Relaxed surfaces of LuCuSn (P63mc)

Miller indices refer to the conventional cell with roughly a = 4.5 Å, c = 7.1 Å. A slab's termination, or an adsorbate's site, needn't be the most stable one. Unless it was free, the lattice is the bulk crystal's, which may come from another functional.

A (11-20) slab (8 Cu, 8 Lu and 8 Sn atoms), relaxed in RPBE:
24
Lattice="7.2135 0 0 0 7.8789 0 0 0 22.0633" pbc="T T F"
Sn 1.943 2.536 7.45
Sn 5.55 5.342 7.45
Cu 4.756 2.74 7.687
Cu 1.149 5.139 7.687
Lu 3.616 0.002 7.777
Lu 0.009 7.877 7.777
Lu 7.17 3.927 9.798
Lu 3.563 3.952 9.798
Cu 1.294 1.319 9.923
Sn 5.548 1.315 9.909
Sn 1.941 6.564 9.909
Cu 4.901 6.56 9.923
Cu 4.901 2.62 12.141
Cu 1.294 5.259 12.141
Sn 1.941 2.624 12.154
Sn 5.548 5.254 12.154
Lu 3.563 0.013 12.265
Lu 7.17 7.866 12.265
Lu 0.009 3.938 14.286
Lu 3.616 3.941 14.286
Cu 1.149 1.2 14.376
Cu 4.756 6.679 14.376
Sn 5.55 1.403 14.614
Sn 1.943 6.476 14.614

A (11-20) slab with O added as an adsorbate (8 Cu, 8 Lu, 1 O and 8 Sn atoms), relaxed in RPBE with the first 12 atoms held:
25
Lattice="7.2135 0 0 0 7.8789 0 0 0 22.0633" pbc="T T F"
Sn 1.943 2.536 6.2
Sn 5.55 5.342 6.2
Cu 4.756 2.74 6.437
Cu 1.149 5.139 6.437
Lu 3.616 0.002 6.527
Lu 0.009 7.877 6.527
Lu 7.17 3.927 8.548
Lu 3.563 3.952 8.548
Cu 1.294 1.319 8.673
Sn 5.548 1.315 8.659
Sn 1.941 6.564 8.659
Cu 4.901 6.56 8.673
Sn 5.504 5.199 10.84
Cu 4.887 2.604 10.936
Cu 1.244 5.233 10.885
Lu 3.592 0.027 11.032
Sn 1.944 2.66 10.97
Lu 7.174 7.814 10.966
Cu 1.145 1.209 13.097
Cu 4.857 6.583 13.115
Sn 5.575 1.271 13.318
Lu 3.757 3.93 13.324
Lu 7.069 4.109 13.285
Sn 1.972 6.487 13.269
O 5.377 4.768 14.252
